Relaxed structures from a DFT study of these cases:
- Ge on Ga's site with added H near the interface of amorphous Al2O3 on amorphous InGa3Zn2O8
- Ge on Ga's site near the interface of amorphous Al2O3 on amorphous InGa3Zn2O8

They can include metastable forms and reference structures, such as a clean host or a free molecule. Learned potentials proposed many of the starting structures, and made any amorphous part.

A periodic cell (Al52Ga29GeHIn10O158Zn20, charge +1, net moment 1 μB), relaxed in r2SCAN:
271
Lattice="11 0 0 0 11 0 0 0 25.3497" pbc="T T T"
Ga 8.349 3.893 0.233
O 7.84 9.371 0.217
O 0.254 9.901 0.266
In 2.498 3.902 0.432
Zn 7.539 0.327 0.701
Zn 3.587 0.682 0.668
O 5.604 7.197 0.766
Ga 9.558 9.08 0.917
Ga 5.524 5.235 0.968
Ga 3.392 7.334 1.008
O 5.764 3.194 1.214
O 8.916 5.45 1.182
O 3.663 5.467 1.169
In 10.95 6.176 1.242
O 1.478 7.721 1.199
O 8.969 2.812 1.616
O 2.97 2.289 1.675
Zn 10.916 2.861 1.699
O 3.254 10.1 1.7
O 0.341 0.973 1.758
Zn 1.401 9.716 1.885
O 8.95 10.543 2.116
O 6.248 0.352 2.169
O 0.765 4.462 2.34
O 9.835 7.78 2.321
Ga 6.01 2.091 2.621
O 5.974 5.503 2.817
Zn 8.274 6.394 2.791
O 3.882 7.817 2.784
Ga 10.245 0.369 3.141
O 7.234 7.983 3.159
Zn 8.679 3.675 3.274
Ga 5.582 7.286 3.315
Ga 3.794 9.858 3.42
Ga 2.787 2.003 3.451
In 7.251 10.008 3.455
O 0.332 9.815 3.583
O 4.614 2.519 3.877
O 7.25 2.458 3.942
Zn 4.747 4.549 3.904
O 0.93 6.699 3.906
Ga 10.685 8.052 3.947
O 2.805 0.333 4.117
Ga 1.249 4.8 4.097
O 9.982 1.862 4.25
O 8.72 5.226 4.335
Zn 2.774 7.127 4.346
O 5.364 9.782 4.358
O 1.731 2.942 4.585
O 3.099 5.194 4.743
O 8.646 10.697 4.886
O 2.889 8.92 5.039
Zn 1.532 10.341 5.106
Ga 8.283 1.529 5.198
O 5.082 7.238 5.159
Ga 5.461 2.436 5.574
O 5.888 4.241 5.625
O 9.996 7.972 5.625
Zn 10.746 2.84 5.801
O 0.513 4.669 5.86
Ga 4.573 8.89 5.921
O 6.636 1.144 6.133
In 7.823 4.952 6.238
Zn 4.779 5.821 6.366
O 8.772 2.845 6.502
In 2.426 3.866 6.58
Zn 10.695 6.298 6.555
In 9.128 9.59 6.639
O 0.44 10.274 6.649
O 4.032 2.465 6.775
O 7.069 9.176 7.035
O 4.513 10.428 6.983
O 0.951 2.362 7.383
O 1.298 7.042 7.402
Ga 6.288 10.807 7.428
O 9.185 5.739 7.562
O 6.332 5.998 7.565
Zn 1.539 0.505 7.722
Ga 0.783 8.719 7.711
O 3.684 5.121 7.832
O 4.167 8.023 7.837
O 8.763 0.19 8.079
Ga 4.433 1.937 8.488
In 8.024 2.188 8.455
In 6.221 7.866 8.494
O 10.064 8.795 8.489
O 6.116 1.203 8.709
Zn 2.789 6.731 8.654
Ga 3.851 9.778 8.686
O 1.98 9.586 8.759
O 3.165 0.72 8.905
Ga 5.459 4.805 8.906
O 7.144 3.99 9.03
Ga 0.336 2.641 9.136
Zn 8.87 5.013 9.289
O 5.593 9.742 9.454
O 9.64 3.156 9.55
O 0.199 0.808 9.668
O 4.497 3.3 9.726
O 1.586 3.847 9.703
Ga 9.554 10.88 9.76
O 7.726 7.52 9.973
Ga 9.558 7.877 9.987
O 5.335 6.254 10.091
Zn 1.855 10.966 10.319
O 10.055 6.194 10.548
O 1.976 6.963 10.498
Zn 6.307 0.217 10.555
O 8.207 0.962 10.572
Ga 3.004 3.217 10.8
O 9.858 9.465 11.007
In 0.977 5.264 11.225
Ge 6.683 6.59 11.2
O 3.053 9.726 11.175
O 2.373 1.6 11.442
In 9.181 2.506 11.704
Ga 2.304 8.205 11.823
O 5.286 0.976 12.029
O 0.011 3.487 12.088
O 2.913 4.488 12.095
O 8.31 4.449 12.187
O 6.016 7.83 12.238
Zn 3.638 0.104 12.44
Zn 9.275 6.092 12.438
H 4.512 7.679 12.587
O 10.27 0.946 12.827
Ga 1.051 1.485 12.767
Ga 10.048 9.279 12.873
O 3.612 7.587 13.024
O 0.741 8.336 12.99
O 8.742 7.877 13.057
O 0.177 5.73 13.268
Ga 6.135 1.844 13.372
O 5.962 3.702 13.55
Zn 4.185 4.45 13.452
O 1.963 10.978 13.453
O 7.984 2.097 13.605
Ga 7.011 8.447 13.673
Al 7.808 4.027 13.846
Al 0.137 4.021 13.899
O 6.788 10.222 13.85
O 1.307 2.693 14.051
Al 0.661 7.088 14.29
O 9.788 10.044 14.52
O 9.5 3.907 14.618
Ga 9.467 0.942 14.651
O 7.57 5.641 14.727
Al 3.789 7.542 14.868
O 4.291 5.741 14.958
O 5.538 1.429 15.12
O 2.135 6.749 15.103
O 5.878 7.668 15.054
O 3.439 9.344 15.105
Al 2.066 10.488 15.12
Al 6.532 10.958 15.393
O 3.296 3.464 15.492
O 10.39 7.302 15.457
Al 5.953 5.835 15.581
O 0.844 4.331 15.74
Al 1.572 2.532 15.805
Al 2.582 5.117 15.79
Al 8.79 6.534 15.801
O 8.13 0.419 15.988
O 2.375 0.96 16.032
O 10.579 1.891 15.959
Al 10.033 9.029 16.041
O 0.781 9.659 16.049
Al 4.803 2.772 16.127
O 8.309 8.279 16.061
Al 9.841 3.546 16.403
O 5.9 4.17 16.416
O 5.795 9.84 16.517
Al 6.661 8.265 16.735
Al 4.134 9.401 16.743
O 9.049 5.18 16.929
O 4.084 7.656 16.933
O 8.155 2.89 17.016
O 6.795 6.415 17.137
Al 7.374 4.439 17.379
O 2.639 5.331 17.541
Al 8.066 1.242 17.55
O 4.423 2.012 17.646
O 1.659 2.615 17.738
O 3.01 10.233 17.683
Al 1.27 9.666 17.776
Al 2.805 1.072 17.902
Al 2.945 6.983 18.12
O 10.274 9.16 18.071
O 10.441 3.506 18.188
O 1.5 7.988 18.217
O 6.62 0.632 18.341
Al 1.305 4.364 18.356
O 9.47 0.854 18.533
Al 0.038 1.829 18.506
O 6.937 8.564 18.465
O 1.012 0.251 18.565
O 0.233 5.761 18.582
Al 9.573 5.089 18.942
Al 7.35 6.862 18.939
Al 10.861 7.466 18.939
O 9.102 6.903 19.039
O 7.598 4.834 19.086
Al 5.235 1.602 19.205
Al 6.468 10.087 19.405
Al 9.554 10.269 19.352
O 4.813 9.379 19.646
O 3.505 0.991 19.655
O 3.557 6.808 19.743
O 6.066 2.946 20.128
O 1.993 4.268 20.064
O 6.051 6.475 20.088
O 0.584 1.932 20.226
O 8.059 10.101 20.232
Al 1.084 0.185 20.471
Al 6.23 4.734 20.538
O 5.8 0.494 20.627
Al 4.994 7.862 20.637
O 2.209 9.779 20.583
O 9.873 4.735 20.664
O 0.275 7.536 20.662
Al 3.885 10.524 20.665
Al 3.034 5.528 20.82
O 10.55 10.334 20.765
Al 1.396 3.058 21.247
O 4.46 4.635 21.395
Al 6.655 1.849 21.491
Al 0.122 5.864 21.53
Al 1.814 8.185 21.53
O 6.335 8.621 21.606
O 1.877 6.273 21.916
O 3.674 8.19 21.881
Al 7.698 9.597 21.901
O 8.336 2.368 21.975
O 7.272 4.905 22.036
Al 8.963 4.242 22.147
O 1.093 0.436 22.267
O 2.771 2.473 22.255
O 0.483 3.996 22.394
O 3.999 10.948 22.48
Al 10.716 10.2 22.59
Al 4.208 3.424 22.672
O 9.186 9.075 22.72
O 5.702 2.492 22.848
O 9.851 6.058 22.754
O 7.186 0.119 22.859
Al 2.566 0.844 23.046
O 0.904 8.851 23.035
Al 8.522 1.382 23.466
Al 6.644 5.771 23.459
O 5.071 6.397 23.464
Al 9.305 7.489 23.548
Al 4.267 7.911 23.493
Al 5.454 10.808 23.53
O 10.024 0.496 23.871
O 9.313 3.791 23.948
O 7.64 7.12 24.049
Al 0.08 3.974 24.075
O 5.434 9.147 24.152
O 4.09 3.505 24.433
O 2.934 8.01 24.643
O 2.142 0.564 24.697
Al 5.748 2.616 24.773
O 6.679 4.582 24.838
Al 1.109 8.392 24.781
O 5.164 0.881 24.899
O 7.576 1.935 24.872
O 0.957 5.176 25.003
O 10.323 7.702 24.988
O 0.549 2.606 25.093
Al 6.626 8.195 25.074
Al 0.431 0.76 25.229

A periodic cell (Al52Ga29GeHIn10O158Zn20, charge +2), relaxed in r2SCAN:
271
Lattice="11 0 0 0 11 0 0 0 25.3497" pbc="T T T"
Ga 8.341 3.881 0.228
O 7.823 9.368 0.221
O 0.257 9.903 0.267
In 2.5 3.893 0.436
Zn 7.506 0.324 0.67
Zn 3.598 0.666 0.66
O 5.586 7.199 0.759
Ga 9.555 9.081 0.903
Ga 5.519 5.235 0.972
Ga 3.403 7.332 1.012
O 5.767 3.199 1.211
O 8.916 5.439 1.181
O 3.66 5.462 1.181
In 10.95 6.172 1.233
O 1.482 7.718 1.206
O 8.963 2.807 1.624
O 2.985 2.274 1.675
Zn 10.909 2.861 1.694
O 3.266 10.093 1.713
O 0.357 0.975 1.754
Zn 1.412 9.704 1.878
O 8.95 10.54 2.1
O 6.235 0.358 2.164
O 0.762 4.456 2.346
O 9.829 7.775 2.314
Ga 6.005 2.098 2.618
O 5.967 5.495 2.829
Zn 8.273 6.394 2.776
O 3.888 7.807 2.81
Ga 10.254 0.356 3.112
O 7.228 7.968 3.175
Zn 8.656 3.695 3.26
Ga 2.789 1.979 3.446
Ga 5.582 7.268 3.355
Ga 3.806 9.843 3.432
In 7.239 9.997 3.411
O 0.332 9.801 3.579
O 4.611 2.522 3.882
Zn 4.733 4.554 3.917
O 0.922 6.681 3.93
Ga 10.684 8.038 3.934
O 7.237 2.467 3.953
O 2.82 0.315 4.14
Ga 1.248 4.78 4.102
O 9.988 1.818 4.248
O 8.713 5.232 4.339
Zn 2.764 7.111 4.347
O 5.371 9.766 4.385
O 1.737 2.921 4.585
O 3.092 5.184 4.766
O 8.597 10.675 4.868
O 2.893 8.89 5.074
Zn 1.53 10.311 5.096
Ga 8.291 1.517 5.175
O 5.108 7.21 5.21
Ga 5.468 2.44 5.568
O 10.006 7.948 5.624
O 5.878 4.25 5.658
Zn 10.77 2.796 5.775
O 0.517 4.633 5.873
Ga 4.577 8.856 5.937
O 6.644 1.151 6.14
In 7.818 4.931 6.234
Zn 4.776 5.816 6.442
O 8.779 2.847 6.474
Zn 10.683 6.256 6.533
In 2.442 3.826 6.578
In 9.112 9.558 6.578
O 0.449 10.241 6.652
O 4.049 2.414 6.786
O 7.085 9.123 7.12
O 4.532 10.346 7.051
O 0.974 2.289 7.354
Ga 6.312 10.777 7.366
O 1.225 7.006 7.478
O 9.155 5.756 7.563
Zn 1.628 0.449 7.679
O 6.307 5.956 7.683
Ga 0.762 8.704 7.72
O 8.806 0.192 7.948
O 3.666 5.068 7.873
O 4.173 7.948 7.934
In 8.021 2.119 8.395
Ga 4.459 1.853 8.488
O 10.017 8.858 8.544
In 6.235 7.826 8.597
O 6.13 1.09 8.72
Zn 2.761 6.688 8.667
O 1.978 9.547 8.763
Ga 3.866 9.697 8.772
O 3.178 0.661 8.934
O 7.163 3.892 9.043
Ga 5.475 4.709 8.959
Ga 0.326 2.553 9.085
Zn 8.896 4.941 9.254
O 9.632 3.074 9.522
O 5.564 9.607 9.619
Ga 9.596 10.711 9.601
O 0.171 0.754 9.69
O 4.493 3.206 9.738
O 1.552 3.753 9.711
Ga 9.575 7.836 10.022
O 7.75 7.346 10.082
O 5.422 5.949 10.341
Zn 1.826 10.914 10.314
O 8.251 0.748 10.492
O 10.108 6.156 10.518
O 1.993 6.927 10.521
Zn 6.334 0.134 10.586
Ga 2.988 3.138 10.787
O 9.924 9.414 11.019
In 0.972 5.213 11.18
O 3.039 9.69 11.182
Ge 6.783 6.411 11.309
O 2.31 1.549 11.457
In 9.252 2.232 11.595
Ga 2.305 8.166 11.845
O 5.24 1.011 11.97
O 10.711 3.626 12.081
O 2.83 4.438 12.055
O 7.877 5.204 12.061
Zn 3.669 0.045 12.432
O 6.091 7.525 12.415
Zn 9.492 6.252 12.462
H 4.529 7.578 12.622
O 10.281 0.86 12.934
Ga 1.102 1.369 12.852
Ga 10.084 9.328 12.894
O 0.757 8.342 13.016
O 7.821 2.489 13.076
O 3.624 7.553 13.051
O 8.791 7.95 13.084
Ga 6.014 2.09 13.202
Zn 4.111 4.741 13.349
O 0.232 5.752 13.279
O 5.839 3.93 13.491
O 2.011 10.911 13.497
Al 7.701 4.247 13.675
Ga 7.049 8.412 13.72
O 6.799 10.192 13.76
Al 0.036 4.035 13.867
O 1.218 2.715 13.999
Al 0.677 7.112 14.328
O 9.383 3.955 14.546
O 9.866 9.99 14.61
O 7.54 5.737 14.736
Ga 9.671 0.825 14.81
Al 3.809 7.586 14.922
O 5.563 1.542 14.972
O 4.272 5.787 15
O 2.142 6.803 15.149
O 5.866 7.718 15.11
O 3.508 9.379 15.123
Al 6.518 0.027 15.248
Al 2.121 10.48 15.186
O 3.243 3.502 15.489
O 10.398 7.273 15.492
Al 5.939 5.881 15.615
O 0.781 4.355 15.702
Al 1.567 2.592 15.778
Al 2.555 5.152 15.799
Al 8.767 6.561 15.829
O 8.109 0.55 15.861
O 2.355 1.012 16.003
O 10.61 1.941 15.981
Al 4.788 2.824 16.07
O 8.331 8.312 16.073
Al 10.092 8.975 16.12
O 0.836 9.637 16.09
Al 9.812 3.603 16.38
O 5.89 4.208 16.409
O 5.847 9.931 16.463
Al 6.685 8.332 16.738
Al 4.202 9.451 16.774
O 9.035 5.202 16.928
O 8.152 2.921 17.016
O 4.096 7.707 16.969
O 6.809 6.454 17.151
Al 7.362 4.458 17.386
Al 8.048 1.266 17.508
O 2.618 5.36 17.545
O 4.446 2.024 17.583
O 3.029 10.294 17.645
O 1.659 2.655 17.727
Al 1.317 9.687 17.818
Al 2.811 1.13 17.879
Al 2.951 7.006 18.135
O 10.28 9.162 18.074
O 10.432 3.532 18.175
O 6.632 0.652 18.332
O 1.513 8.011 18.259
Al 1.295 4.388 18.374
O 9.474 0.85 18.455
Al 0.035 1.858 18.486
O 6.938 8.609 18.466
O 1.018 0.282 18.555
O 0.223 5.785 18.583
Al 9.564 5.109 18.95
Al 7.346 6.896 18.943
O 9.098 6.929 19.045
Al 10.862 7.482 18.964
O 7.595 4.857 19.089
Al 5.247 1.632 19.17
Al 9.554 10.295 19.336
Al 6.468 10.115 19.432
O 3.517 1.038 19.621
O 4.795 9.41 19.611
O 3.565 6.82 19.751
O 6.065 2.97 20.111
O 1.989 4.292 20.072
O 6.054 6.507 20.095
O 0.571 1.959 20.213
O 8.071 10.15 20.231
Al 1.076 0.216 20.465
Al 6.229 4.758 20.535
O 5.792 0.518 20.611
Al 4.983 7.894 20.622
O 2.21 9.816 20.562
Al 3.889 10.57 20.641
O 9.877 4.752 20.666
O 0.273 7.552 20.681
O 10.552 10.352 20.75
Al 3.038 5.546 20.833
Al 1.391 3.074 21.245
O 4.463 4.647 21.396
Al 6.653 1.873 21.476
Al 0.129 5.873 21.545
Al 1.816 8.21 21.53
O 6.328 8.692 21.555
O 1.883 6.294 21.926
O 3.67 8.218 21.875
Al 7.71 9.627 21.895
O 8.336 2.385 21.962
O 7.271 4.917 22.033
Al 8.963 4.256 22.144
O 2.768 2.486 22.247
O 1.086 0.461 22.259
O 0.486 4.013 22.396
O 3.999 10.972 22.462
Al 10.716 10.216 22.583
Al 4.206 3.433 22.667
O 9.189 9.085 22.713
O 5.701 2.503 22.84
O 9.848 6.06 22.764
O 7.19 0.138 22.854
Al 2.564 0.857 23.038
O 0.91 8.876 23.034
O 5.071 6.416 23.45
Al 8.529 1.407 23.458
Al 6.639 5.776 23.457
Al 9.3 7.497 23.543
Al 4.254 7.922 23.487
Al 5.455 10.817 23.509
O 10.024 0.506 23.868
O 9.314 3.78 23.945
O 7.634 7.131 24.04
Al 0.081 3.975 24.076
O 5.429 9.155 24.134
O 4.088 3.506 24.431
O 2.932 8.014 24.648
O 2.148 0.562 24.69
Al 5.745 2.622 24.764
O 6.674 4.591 24.837
Al 1.11 8.399 24.778
O 5.177 0.879 24.893
O 7.575 1.951 24.868
O 0.959 5.174 25.006
O 10.322 7.708 24.983
O 0.555 2.607 25.094
Al 6.61 8.197 25.063
Al 0.438 0.76 25.223

A periodic cell (Al52Ga29GeHIn10O158Zn20, charge +2), relaxed in r2SCAN:
271
Lattice="11 0 0 0 11 0 0 0 25.3497" pbc="T T T"
Ga 8.361 3.87 0.216
O 7.849 9.377 0.246
O 0.283 9.904 0.289
In 2.519 3.899 0.419
Zn 7.487 0.314 0.677
Zn 3.604 0.687 0.674
O 5.625 7.197 0.782
Ga 5.547 5.226 0.949
Ga 9.581 9.098 0.917
Ga 3.429 7.329 1.006
O 5.792 3.187 1.207
O 8.939 5.432 1.17
O 3.688 5.459 1.178
In 10.966 6.186 1.23
O 1.51 7.717 1.207
O 8.981 2.8 1.62
O 0.386 1.004 1.746
O 2.993 2.3 1.685
Zn 10.927 2.885 1.669
O 3.288 10.125 1.744
Zn 1.447 9.68 1.896
O 6.262 0.362 2.197
O 8.987 10.546 2.16
O 0.764 4.478 2.342
O 9.856 7.796 2.318
Ga 6.027 2.106 2.627
Zn 8.303 6.425 2.743
O 6.007 5.485 2.802
O 3.918 7.823 2.792
Ga 10.32 0.388 3.111
O 7.254 7.991 3.143
Zn 8.647 3.728 3.219
Ga 5.615 7.268 3.287
In 7.29 10.009 3.445
Ga 2.796 2.017 3.459
Ga 3.851 9.899 3.456
O 0.376 9.832 3.606
O 4.628 2.565 3.873
Zn 4.712 4.598 3.859
O 0.921 6.732 3.915
O 7.26 2.486 3.965
Ga 10.678 8.085 3.954
Ga 1.234 4.833 4.088
O 2.854 0.361 4.167
O 10.029 1.782 4.314
O 8.743 5.256 4.291
Zn 2.763 7.157 4.301
O 5.418 9.816 4.412
O 1.739 2.964 4.597
O 3.092 5.233 4.716
O 8.508 10.683 5.024
O 2.949 8.917 5.055
Zn 1.583 10.338 5.133
Ga 8.323 1.55 5.195
O 5.199 7.226 5.165
Ga 5.482 2.528 5.553
O 5.889 4.328 5.617
O 9.995 8.02 5.635
Zn 10.733 2.9 5.825
O 0.504 4.712 5.845
Ga 4.633 8.842 5.917
O 6.674 1.298 6.213
In 7.822 4.98 6.163
Zn 4.781 5.867 6.403
O 8.788 2.901 6.488
In 2.435 3.886 6.53
Zn 10.696 6.341 6.56
In 9.111 9.585 6.711
O 0.554 10.273 6.721
O 4.061 2.475 6.76
O 4.548 10.432 6.964
Ga 6.312 10.865 7.285
O 7.067 9.215 7.353
O 0.954 2.498 7.467
O 9.113 5.812 7.492
O 1.294 7.048 7.463
O 6.251 6.002 7.724
Zn 1.39 0.624 7.773
O 3.632 5.112 7.794
O 4.203 8.051 7.824
Ga 0.812 8.731 7.805
O 8.909 0.284 8.093
In 8.027 2.2 8.438
Ga 4.416 1.884 8.451
O 10.071 8.833 8.481
Ga 3.742 9.789 8.534
O 6.075 1.063 8.748
Zn 2.778 6.685 8.713
O 3.099 0.687 8.834
In 6.152 7.814 8.752
Ga 5.386 4.794 8.929
O 1.983 9.452 8.997
O 7.073 3.944 9.061
Ga 0.366 2.756 9.233
Zn 8.744 5.053 9.198
O 9.639 3.225 9.537
O 0.282 0.88 9.724
O 4.467 3.26 9.675
Ga 9.609 10.956 9.811
O 1.589 3.994 9.87
Ga 9.408 7.951 9.93
O 5.202 9.686 9.886
O 4.81 6.273 10.091
O 7.648 7.54 10.104
Zn 1.966 0.025 10.39
O 9.869 6.236 10.419
Zn 6.318 0.39 10.621
O 8.209 1.018 10.565
O 1.977 6.896 10.596
H 4.585 9.503 10.648
Ga 3.056 3.361 10.836
O 9.822 9.492 10.999
In 0.589 5.395 11.193
O 3.071 9.756 11.388
O 2.457 1.746 11.5
In 9.148 2.586 11.698
Zn 7.959 6.297 11.719
Ge 4.535 6.289 11.84
Ga 2.169 8.242 11.854
O 5.289 1.027 12.109
O 10.989 3.511 12.083
O 8.191 4.439 12.133
O 3.677 4.682 12.066
O 6.104 6.766 12.464
Zn 3.657 0.183 12.625
O 10.278 1.016 12.792
Ga 1.039 1.55 12.761
O 3.564 7.394 12.879
Ga 9.873 9.133 12.851
O 8.524 7.825 12.952
O 0.653 8.331 12.988
O 0.62 5.656 13.278
Ga 6.2 1.858 13.444
O 1.929 0.042 13.476
O 8.041 2.089 13.622
Ga 6.816 8.21 13.608
O 6.006 3.669 13.676
Zn 4.125 4.058 13.833
Al 7.841 4.093 13.835
O 6.587 10.007 13.767
Al 0.18 4.063 13.888
O 1.426 2.784 14.007
Al 0.703 7.066 14.279
O 9.723 10.005 14.452
Ga 9.457 0.921 14.582
O 9.537 4.012 14.59
O 7.516 5.616 14.781
Al 3.791 7.49 14.872
O 4.232 5.688 15.001
O 3.415 9.303 15.04
O 5.532 1.337 15.132
O 5.783 7.597 15.081
Al 2.026 10.463 15.121
O 2.131 6.806 15.209
Al 6.507 10.819 15.313
O 10.358 7.276 15.355
O 3.333 3.414 15.531
Al 5.905 5.767 15.633
Al 8.798 6.48 15.742
O 10.583 1.905 15.841
Al 1.523 2.497 15.799
O 0.862 4.303 15.79
Al 2.552 5.131 15.842
O 8.093 0.355 15.912
O 2.346 0.94 16.021
Al 9.982 8.992 15.984
O 0.723 9.64 16.023
O 8.282 8.208 16.06
Al 4.836 2.676 16.196
Al 9.836 3.543 16.379
O 5.868 4.109 16.481
O 5.78 9.782 16.508
Al 4.109 9.368 16.71
Al 6.637 8.205 16.758
O 9.037 5.165 16.93
O 4.07 7.641 16.95
O 8.155 2.85 16.952
O 6.731 6.37 17.179
Al 7.379 4.398 17.385
Al 8.043 1.191 17.485
O 2.645 5.303 17.582
O 2.964 10.191 17.634
O 4.39 1.935 17.68
O 1.636 2.577 17.74
Al 1.214 9.625 17.76
Al 2.766 1.02 17.916
Al 2.936 6.973 18.139
O 10.263 9.124 18.069
O 10.415 3.467 18.176
O 1.478 7.957 18.218
O 6.615 0.604 18.331
Al 1.299 4.332 18.363
O 9.46 0.816 18.473
Al 0.018 1.806 18.533
O 6.943 8.534 18.473
O 0.999 0.221 18.562
O 0.221 5.723 18.586
Al 7.344 6.829 18.946
Al 9.563 5.055 18.954
Al 10.846 7.43 18.951
O 7.605 4.777 19.094
O 9.092 6.865 19.062
Al 5.219 1.55 19.23
Al 9.549 10.248 19.34
Al 6.469 10.059 19.4
O 4.812 9.348 19.642
O 3.474 0.93 19.677
O 3.557 6.792 19.757
O 6.05 2.908 20.138
O 1.999 4.237 20.067
O 6.054 6.439 20.098
O 0.579 1.905 20.236
O 8.06 10.086 20.229
Al 1.096 0.154 20.468
Al 6.231 4.697 20.54
O 5.801 0.456 20.631
Al 5.001 7.832 20.635
O 2.199 9.733 20.585
O 9.879 4.702 20.676
O 0.273 7.5 20.671
Al 3.875 10.464 20.681
Al 3.039 5.5 20.823
O 10.548 10.323 20.757
Al 1.408 3.029 21.25
O 4.466 4.614 21.406
Al 6.662 1.811 21.492
Al 0.133 5.831 21.54
Al 1.817 8.149 21.532
O 6.344 8.593 21.607
O 1.89 6.253 21.922
O 3.686 8.182 21.884
Al 7.706 9.575 21.896
O 8.342 2.346 21.969
O 7.276 4.882 22.039
Al 8.958 4.205 22.142
O 1.106 0.408 22.266
O 2.784 2.446 22.257
O 0.514 3.986 22.393
O 4.008 10.92 22.49
Al 10.724 10.181 22.582
Al 4.22 3.396 22.671
O 9.195 9.061 22.721
O 9.873 6.032 22.778
O 7.2 0.105 22.857
O 5.709 2.456 22.852
Al 2.578 0.821 23.042
O 0.911 8.832 23.039
Al 8.544 1.368 23.463
Al 6.661 5.77 23.452
O 5.087 6.394 23.491
Al 9.328 7.476 23.55
Al 4.287 7.911 23.491
Al 5.469 10.798 23.529
O 10.044 0.482 23.877
O 9.331 3.757 23.94
Al 0.095 3.981 24.066
O 7.662 7.115 24.058
O 5.458 9.14 24.157
O 4.11 3.487 24.434
O 2.167 0.558 24.7
O 2.96 8.019 24.652
Al 5.766 2.601 24.767
O 6.699 4.575 24.83
Al 1.132 8.393 24.783
O 5.202 0.857 24.92
O 7.594 1.93 24.869
O 0.975 5.177 25.003
O 10.34 7.71 24.996
O 0.574 2.611 25.083
Al 6.646 8.19 25.078
Al 0.456 0.76 25.221
